Relaxed surfaces of Mg2BCO5NH2 (C2)

Miller indices refer to the conventional cell with roughly a = 8.5 Å, b = 5.0 Å, c = 12.7 Å, beta = 102.8°. A slab's termination, or an adsorbate's site, needn't be the most stable one. Unless it was free, the lattice is the bulk crystal's, which may come from another functional.

A (10-1) slab (8 B, 8 C, 16 H, 16 Mg, 8 N and 40 O atoms), relaxed in r2SCAN+rVV10:
96
Lattice="4.9497 0 0 0 13.6633 0 0 0 30.0134" pbc="T T F"
O 4.79 10.758 6.722
H 2.331 11.054 6.847
C 0.445 11.868 6.9
N 1.787 11.897 6.95
O 4.736 12.954 7.035
H 2.29 12.76 7.114
Mg 0.192 9.139 7.667
O 2.026 8.721 7.82
Mg 0.236 0.915 7.902
O 2.075 1.268 8.053
B 2.73 1.901 9.047
O 4.12 2.032 9.001
B 2.62 8.892 9.018
O 4.002 8.788 9.152
O 0.312 5.019 9.906
H 2.809 5.259 10.137
O 2.089 2.443 10.155
Mg 0.264 3.106 10.185
O 1.89 9.236 10.162
C 0.904 5.872 10.64
N 2.251 5.882 10.698
Mg 0.149 8.58 10.745
O 2.73 12.33 11.088
H 2.73 6.495 11.339
O 0.267 6.742 11.33
H 0.266 12.65 11.268
Mg 2.601 10.442 11.499
C 3.301 13.237 11.774
N 4.651 13.324 11.759
Mg 2.699 2.325 12.004
O 4.532 2.958 12.013
O 4.367 9.831 12.019
H 0.177 0.261 12.417
O 2.651 0.431 12.462
O 1.63 3.568 13.045
B 0.252 3.547 13.058
O 1.48 10.336 13.089
B 0.109 10.353 13.086
O 2.739 6.724 13.688
H 0.273 6.982 13.819
O 4.524 4.116 14.106
Mg 2.712 4.812 14.068
O 4.362 10.91 14.135
C 3.349 7.555 14.443
N 4.695 7.545 14.469
Mg 2.603 10.275 14.68
O 0.253 0.461 14.834
H 2.726 0.743 14.883
H 0.251 8.115 15.131
O 2.727 8.397 15.18
Mg 0.128 12.247 15.333
N 2.22 1.313 15.544
C 0.874 1.303 15.57
Mg 0.237 4.046 15.946
O 2.049 4.742 15.907
O 1.887 11.612 15.879
H 2.748 1.876 16.194
O 0.264 2.134 16.325
B 2.583 12.168 16.928
O 3.954 12.185 16.925
B 2.727 5.311 16.956
O 4.105 5.29 16.968
O 0.176 8.427 17.551
H 2.652 8.597 17.597
O 2.057 5.9 18
Mg 0.224 6.533 18.009
O 1.892 12.69 17.995
C 0.826 9.285 18.239
N 2.176 9.198 18.254
Mg 0.126 12.08 18.515
O 2.741 2.117 18.683
H 0.255 2.363 18.674
H 2.741 9.871 18.745
O 0.255 10.192 18.925
Mg 2.624 0.278 19.269
N 4.726 2.977 19.316
C 3.379 2.986 19.374
Mg 2.739 5.753 19.828
H 0.335 3.599 19.877
O 4.564 6.415 19.858
O 4.365 13.285 19.852
O 2.787 3.839 20.107
O 1.527 0.07 20.862
O 1.646 6.826 21.013
B 0.255 6.957 20.966
B 0.145 13.63 20.996
O 4.549 7.591 21.96
Mg 2.711 7.943 22.112
O 4.501 0.137 22.193
Mg 2.667 13.383 22.346
H 4.764 9.761 22.9
O 2.261 9.568 22.979
N 4.262 10.624 23.064
C 2.92 10.654 23.114
H 4.806 11.468 23.167
O 2.315 11.764 23.291

A (11-1) slab (8 B, 8 C, 16 H, 16 Mg, 8 N and 40 O atoms), relaxed in r2SCAN+rVV10 with the first 38 atoms held:
96
Lattice="4.922 0 0 -4.918 12.7475 0 0 0 32.3652" pbc="T T F"
B -2.417 8.289 12.893
O 1.13 8.369 12.866
B 0.175 1.966 13.115
O 3.728 2.055 13.107
N 2.288 5.18 13.4
H -1.665 4.928 13.528
O -1.728 8.555 14.048
O -0.173 11.27 14.048
Mg 0.055 9.339 14.147
H 1.806 5.626 14.166
O 0.867 2.233 14.275
Mg 2.645 1.562 14.655
O -1.914 12.407 14.884
C -0.718 11.964 14.971
O -0.176 5.23 15.499
Mg 0.179 3.326 15.721
Mg -2.372 8.21 15.855
O 0.744 8.898 15.913
H -3.946 11.991 16.133
N 0.002 12.247 16.075
O 3.351 2.575 16.15
O -1.966 6.347 16.252
C -0.78 5.901 16.404
H -0.417 12.712 16.867
O -1.303 9.329 17.035
B 0.072 9.249 17.062
B 2.663 2.926 17.284
O 1.294 3.015 17.277
N -0.145 6.141 17.569
H 0.823 5.888 17.698
O 0.761 9.515 18.217
O -2.606 12.23 18.217
H -0.628 6.586 18.335
Mg -2.379 10.299 18.316
O 3.356 3.194 18.444
Mg 0.212 2.522 18.824
C 1.767 0.177 19.14
O 0.57 0.619 19.053
O 0.196 3.488 7.256
O -1.702 4.64 7.494
O 0.671 6.904 7.544
Mg 0.169 1.602 7.577
Mg -2.457 6.372 7.568
O 3.314 0.996 7.734
C -0.637 4.14 7.96
B 0.043 7.321 8.656
O -1.345 7.462 8.687
B 2.674 1.025 8.909
O 1.285 1.004 8.993
N -0.398 4.243 9.299
H 0.529 4.076 9.663
O 0.73 7.593 9.843
H -1.024 4.78 9.877
Mg -2.432 8.419 9.951
O -2.706 10.323 9.981
O 3.344 1.142 10.139
Mg 0.2 0.492 10.515
C -3.145 10.966 10.976
O -4.339 11.419 11.054
O 2.192 4.232 11.346
Mg 2.633 2.315 11.491
Mg 0.073 7.271 11.62
O -1.747 7.927 11.752
H -1.32 11.024 11.893
O 0.871 1.61 12
N -2.313 11.164 12.027
O 0.446 5.405 12.126
C 1.621 4.93 12.246
H -2.612 11.724 12.808
O 2.163 6.092 19.812
Mg 2.661 4.221 19.914
Mg 0.103 9.243 20.007
H 3.512 0.415 20.113
O -1.722 9.919 20.134
N 2.511 0.488 20.24
O 0.981 3.35 20.426
O 0.559 7.431 20.62
C 1.715 6.898 20.683
H 2.167 1.263 20.789
O -3.794 10.427 21.187
B -2.401 10.367 21.266
O -1.129 3.743 21.456
B 0.252 3.578 21.584
H -1.429 6.982 21.653
N -2.417 7.172 21.759
H -2.666 7.965 22.329
Mg -0.049 11.461 22.257
O -1.763 10.711 22.403
O 0.844 3.593 22.803
O 0.01 0.502 22.943
Mg 2.683 3.194 22.898
C -0.347 1.212 23.929
O 3.452 1.817 24.006
H 1.455 1.04 24.834
N 0.489 1.289 24.992
H 0.31 2.024 25.653
